Relaxed structures from a DFT study of TiCl adsorbed on Si/Ti-terminated C54-TiSi2(131) (axes a < b < c)

They can include metastable forms and reference structures, such as a clean host or a free molecule. Learned potentials proposed many of the starting structures, and made any amorphous part.

A slab (ClSi48Ti25), relaxed in rev-vdW-DF2 with the first 36 atoms held:
74
Lattice="11.2998 0 0 -0.3276 9.7828 0 0 0 25" pbc="T T F"
Ti 2.534 0.134 6.02
Si -0.004 1.211 6
Si 8.731 2.317 6.04
Ti 6.192 3.394 6.02
Si 3.653 4.472 6
Si 1.088 5.578 6.04
Ti 9.849 6.655 6.02
Si 7.311 7.733 6
Si 4.746 8.839 6.04
Si 6.667 0.95 6.575
Si 4.103 2.057 6.615
Ti 1.564 3.134 6.596
Si 10.325 4.211 6.575
Si 7.76 5.317 6.615
Ti 5.221 6.395 6.596
Si 2.682 7.472 6.575
Si 0.117 8.578 6.615
Ti 8.879 9.656 6.596
Si 4.083 0.167 8.302
Si 1.518 1.274 8.342
Ti 10.279 2.351 8.322
Si 7.74 3.428 8.302
Si 5.175 4.535 8.342
Ti 2.636 5.612 8.322
Si 0.098 6.689 8.302
Si 8.832 7.796 8.342
Ti 6.294 8.873 8.322
Si 8.189 1.013 8.918
Ti 5.651 2.09 8.898
Si 3.112 3.168 8.878
Si 0.547 4.274 8.918
Ti 9.308 5.351 8.898
Si 6.769 6.428 8.878
Si 4.204 7.535 8.918
Ti 1.666 8.612 8.898
Si 10.427 9.69 8.878
Si 4.132 5.657 10.539
Si 0.518 2.391 10.635
Ti 6.756 4.526 10.566
Si 7.81 8.906 10.617
Si 5.588 0.275 10.7
Ti 3.044 1.339 10.713
Si 9.277 3.496 10.676
Si 1.596 6.796 10.7
Ti 10.338 7.854 10.707
Ti 9.73 1.017 11.213
Si 7.236 2.124 11.217
Si 10.882 5.402 11.181
Ti 5.72 7.589 11.233
Si 3.233 8.685 11.196
Si 4.637 3.253 11.301
Ti 2.089 4.31 11.268
Si 8.22 6.523 11.311
Si 0.622 9.778 11.276
Si 5.655 5.474 12.536
Si 8.353 4.497 12.838
Ti 7.121 0.265 12.897
Ti 10.787 3.524 12.899
Ti 3.156 6.775 12.868
Si 4.689 1.304 12.998
Si 2.005 2.466 13.032
Si 0.668 7.831 12.959
Si 9.239 8.983 13.018
Ti 9.837 6.506 13.442
Ti 2.546 0.007 13.469
Si 11.251 1.026 13.485
Si 8.778 2.054 13.543
Si 1.017 5.436 13.495
Ti 6.236 3.295 13.617
Si 3.567 4.351 13.612
Si 7.225 7.513 13.572
Si 4.734 8.585 13.598
Ti 5.269 6.055 14.74
Cl 6.336 4.218 15.897

A slab (ClSi48Ti25, net moment 1.2 μB), relaxed in rev-vdW-DF2 with the first 36 atoms held:
74
Lattice="11.2998 0 0 -0.3276 9.7828 0 0 0 25" pbc="T T F"
Ti 2.534 0.134 6.02
Si -0.004 1.211 6
Si 8.731 2.317 6.04
Ti 6.192 3.394 6.02
Si 3.653 4.472 6
Si 1.088 5.578 6.04
Ti 9.849 6.655 6.02
Si 7.311 7.733 6
Si 4.746 8.839 6.04
Si 6.667 0.95 6.575
Si 4.103 2.057 6.615
Ti 1.564 3.134 6.596
Si 10.325 4.211 6.575
Si 7.76 5.317 6.615
Ti 5.221 6.395 6.596
Si 2.682 7.472 6.575
Si 0.117 8.578 6.615
Ti 8.879 9.656 6.596
Si 4.083 0.167 8.302
Si 1.518 1.274 8.342
Ti 10.279 2.351 8.322
Si 7.74 3.428 8.302
Si 5.175 4.535 8.342
Ti 2.636 5.612 8.322
Si 0.098 6.689 8.302
Si 8.832 7.796 8.342
Ti 6.294 8.873 8.322
Si 8.189 1.013 8.918
Ti 5.651 2.09 8.898
Si 3.112 3.168 8.878
Si 0.547 4.274 8.918
Ti 9.308 5.351 8.898
Si 6.769 6.428 8.878
Si 4.204 7.535 8.918
Ti 1.666 8.612 8.898
Si 10.427 9.69 8.878
Si 0.513 2.385 10.624
Si 4.181 5.64 10.614
Si 1.638 6.755 10.638
Si 7.814 8.923 10.615
Si 5.582 0.262 10.686
Ti 3.045 1.325 10.678
Si 9.25 3.525 10.686
Ti 6.706 4.589 10.676
Ti 10.352 7.867 10.707
Ti 9.733 1.046 11.228
Si 7.225 2.145 11.175
Ti 2.093 4.293 11.19
Si 10.889 5.421 11.208
Ti 5.732 7.57 11.208
Si 3.232 8.655 11.18
Si 4.612 3.257 11.277
Si 8.258 6.529 11.29
Si 0.633 9.775 11.288
Ti 7.115 0.281 12.885
Si 4.668 1.281 12.912
Ti 10.786 3.535 12.886
Si 8.335 4.556 12.905
Ti 3.156 6.775 12.882
Si 0.74 7.728 12.863
Si 1.986 2.48 12.98
Si 5.641 5.726 12.967
Si 9.256 9.036 13.055
Si 8.705 2.121 13.484
Ti 6.206 3.262 13.452
Si 3.626 4.295 13.476
Si 1.164 5.295 13.539
Si 7.229 7.595 13.461
Si 4.736 8.634 13.528
Ti 2.185 9.752 13.483
Ti 9.845 6.563 13.563
Si 0.022 1.176 13.709
Ti -0.222 8.745 14.905
Cl 10.102 6.886 16.002

A slab (ClSi48Ti25, net moment 1.3 μB), relaxed in rev-vdW-DF2 with the first 36 atoms held:
74
Lattice="11.2998 0 0 -0.3276 9.7828 0 0 0 25" pbc="T T F"
Ti 2.534 0.134 6.02
Si -0.004 1.211 6
Si 8.731 2.317 6.04
Ti 6.192 3.394 6.02
Si 3.653 4.472 6
Si 1.088 5.578 6.04
Ti 9.849 6.655 6.02
Si 7.311 7.733 6
Si 4.746 8.839 6.04
Si 6.667 0.95 6.575
Si 4.103 2.057 6.615
Ti 1.564 3.134 6.596
Si 10.325 4.211 6.575
Si 7.76 5.317 6.615
Ti 5.221 6.395 6.596
Si 2.682 7.472 6.575
Si 0.117 8.578 6.615
Ti 8.879 9.656 6.596
Si 4.083 0.167 8.302
Si 1.518 1.274 8.342
Ti 10.279 2.351 8.322
Si 7.74 3.428 8.302
Si 5.175 4.535 8.342
Ti 2.636 5.612 8.322
Si 0.098 6.689 8.302
Si 8.832 7.796 8.342
Ti 6.294 8.873 8.322
Si 8.189 1.013 8.918
Ti 5.651 2.09 8.898
Si 3.112 3.168 8.878
Si 0.547 4.274 8.918
Ti 9.308 5.351 8.898
Si 6.769 6.428 8.878
Si 4.204 7.535 8.918
Ti 1.666 8.612 8.898
Si 10.427 9.69 8.878
Si 0.517 2.373 10.607
Si 9.279 3.49 10.634
Si 4.157 5.657 10.617
Si 7.83 8.909 10.624
Si 5.594 0.265 10.692
Ti 3.046 1.327 10.678
Ti 6.699 4.602 10.69
Si 1.602 6.775 10.678
Ti 10.366 7.847 10.664
Ti 9.726 1.034 11.23
Si 7.231 2.162 11.202
Ti 2.079 4.295 11.198
Si 10.874 5.397 11.194
Ti 5.745 7.565 11.22
Si 3.238 8.663 11.174
Si 4.604 3.267 11.279
Si 8.284 6.516 11.295
Si 0.619 9.779 11.281
Ti 7.128 0.285 12.895
Si 4.671 1.297 12.94
Ti 10.797 3.497 12.866
Si 8.38 4.499 12.864
Ti 3.123 6.792 12.889
Si 0.679 7.784 12.868
Si 1.971 2.459 12.961
Si 5.595 5.759 13.041
Si 9.301 8.971 12.996
Ti 2.208 9.776 13.45
Si -0.031 1.024 13.493
Ti 6.207 3.319 13.481
Si 3.591 4.311 13.485
Si 1.101 5.323 13.504
Si 4.7 8.656 13.486
Si 8.752 2.105 13.583
Ti 9.852 6.48 13.591
Si 7.236 7.645 13.567
Ti 7.459 5.551 14.94
Cl 9.486 6.167 16.011

A slab (ClSi48Ti25), relaxed in rev-vdW-DF2 with the first 36 atoms held:
74
Lattice="11.2998 0 0 -0.3276 9.7828 0 0 0 25" pbc="T T F"
Ti 2.534 0.134 6.02
Si -0.004 1.211 6
Si 8.731 2.317 6.04
Ti 6.192 3.394 6.02
Si 3.653 4.472 6
Si 1.088 5.578 6.04
Ti 9.849 6.655 6.02
Si 7.311 7.733 6
Si 4.746 8.839 6.04
Si 6.667 0.95 6.575
Si 4.103 2.057 6.615
Ti 1.564 3.134 6.596
Si 10.325 4.211 6.575
Si 7.76 5.317 6.615
Ti 5.221 6.395 6.596
Si 2.682 7.472 6.575
Si 0.117 8.578 6.615
Ti 8.879 9.656 6.596
Si 4.083 0.167 8.302
Si 1.518 1.274 8.342
Ti 10.279 2.351 8.322
Si 7.74 3.428 8.302
Si 5.175 4.535 8.342
Ti 2.636 5.612 8.322
Si 0.098 6.689 8.302
Si 8.832 7.796 8.342
Ti 6.294 8.873 8.322
Si 8.189 1.013 8.918
Ti 5.651 2.09 8.898
Si 3.112 3.168 8.878
Si 0.547 4.274 8.918
Ti 9.308 5.351 8.898
Si 6.769 6.428 8.878
Si 4.204 7.535 8.918
Ti 1.666 8.612 8.898
Si 10.427 9.69 8.878
Si 0.476 2.396 10.539
Ti 3.099 1.265 10.566
Si 4.153 5.645 10.617
Si 7.834 8.913 10.635
Si 5.62 0.234 10.675
Si 9.239 3.535 10.699
Ti 6.681 4.593 10.706
Si 1.603 6.796 10.7
Ti 10.359 7.861 10.713
Si 7.225 2.141 11.18
Ti 2.062 4.328 11.235
Si 10.876 5.424 11.196
Ti 5.745 7.538 11.213
Si 3.252 8.645 11.217
Ti 9.732 1.049 11.267
Si 4.563 3.262 11.31
Si 8.264 6.518 11.276
Si 0.652 9.774 11.301
Si 1.998 2.212 12.536
Si 4.697 1.235 12.837
Ti 7.13 0.263 12.898
Ti 10.799 3.515 12.868
Ti 3.136 6.785 12.896
Si 8.31 4.571 12.959
Si 5.583 5.722 13.018
Si 0.705 7.826 12.998
Si 9.32 8.989 13.032
Ti 6.18 3.245 13.442
Si 8.66 2.175 13.494
Ti 9.86 6.53 13.469
Si 7.265 7.548 13.485
Si 4.794 8.574 13.544
Ti 2.58 0.034 13.618
Si 11.211 1.09 13.611
Si 3.57 4.252 13.573
Si 1.074 5.328 13.601
Ti 1.609 2.798 14.738
Cl 2.68 0.964 15.896

A slab (ClSi48Ti25), relaxed in rev-vdW-DF2 with the first 36 atoms held:
74
Lattice="11.2998 0 0 -0.3276 9.7828 0 0 0 25" pbc="T T F"
Ti 2.534 0.134 6.02
Si -0.004 1.211 6
Si 8.731 2.317 6.04
Ti 6.192 3.394 6.02
Si 3.653 4.472 6
Si 1.088 5.578 6.04
Ti 9.849 6.655 6.02
Si 7.311 7.733 6
Si 4.746 8.839 6.04
Si 6.667 0.95 6.575
Si 4.103 2.057 6.615
Ti 1.564 3.134 6.596
Si 10.325 4.211 6.575
Si 7.76 5.317 6.615
Ti 5.221 6.395 6.596
Si 2.682 7.472 6.575
Si 0.117 8.578 6.615
Ti 8.879 9.656 6.596
Si 4.083 0.167 8.302
Si 1.518 1.274 8.342
Ti 10.279 2.351 8.322
Si 7.74 3.428 8.302
Si 5.175 4.535 8.342
Ti 2.636 5.612 8.322
Si 0.098 6.689 8.302
Si 8.832 7.796 8.342
Ti 6.294 8.873 8.322
Si 8.189 1.013 8.918
Ti 5.651 2.09 8.898
Si 3.112 3.168 8.878
Si 0.547 4.274 8.918
Ti 9.308 5.351 8.898
Si 6.769 6.428 8.878
Si 4.204 7.535 8.918
Ti 1.666 8.612 8.898
Si 10.427 9.69 8.878
Ti 3.076 1.283 10.628
Si 0.516 2.405 10.591
Si 4.157 5.634 10.63
Si 7.824 8.924 10.63
Si 5.608 0.243 10.679
Si 9.251 3.524 10.687
Ti 6.697 4.582 10.672
Si 1.594 6.785 10.693
Ti 10.349 7.871 10.693
Ti 9.739 1.054 11.224
Si 7.234 2.131 11.163
Si 10.852 5.436 11.185
Ti 5.74 7.551 11.194
Si 3.237 8.629 11.212
Si 0.966 0.009 11.258
Si 4.596 3.249 11.294
Ti 2.067 4.326 11.319
Si 8.249 6.532 11.252
Si 2.012 2.253 12.745
Ti 7.122 0.28 12.901
Si 4.685 1.248 12.893
Ti 10.797 3.536 12.875
Si 8.321 4.569 12.899
Ti 3.123 6.744 12.921
Si 5.655 5.735 12.97
Si 0.636 7.893 12.965
Si 9.302 9.044 12.99
Ti 6.246 3.221 13.425
Ti 9.78 6.581 13.44
Si 8.729 2.135 13.485
Si 0.862 5.569 13.534
Si 7.251 7.582 13.461
Si 4.764 8.572 13.522
Ti 2.25 9.747 13.494
Si -0.006 1.091 13.634
Si 3.852 4.264 13.554
Ti 1.763 3.616 14.754
Cl 1.69 2.94 16.883
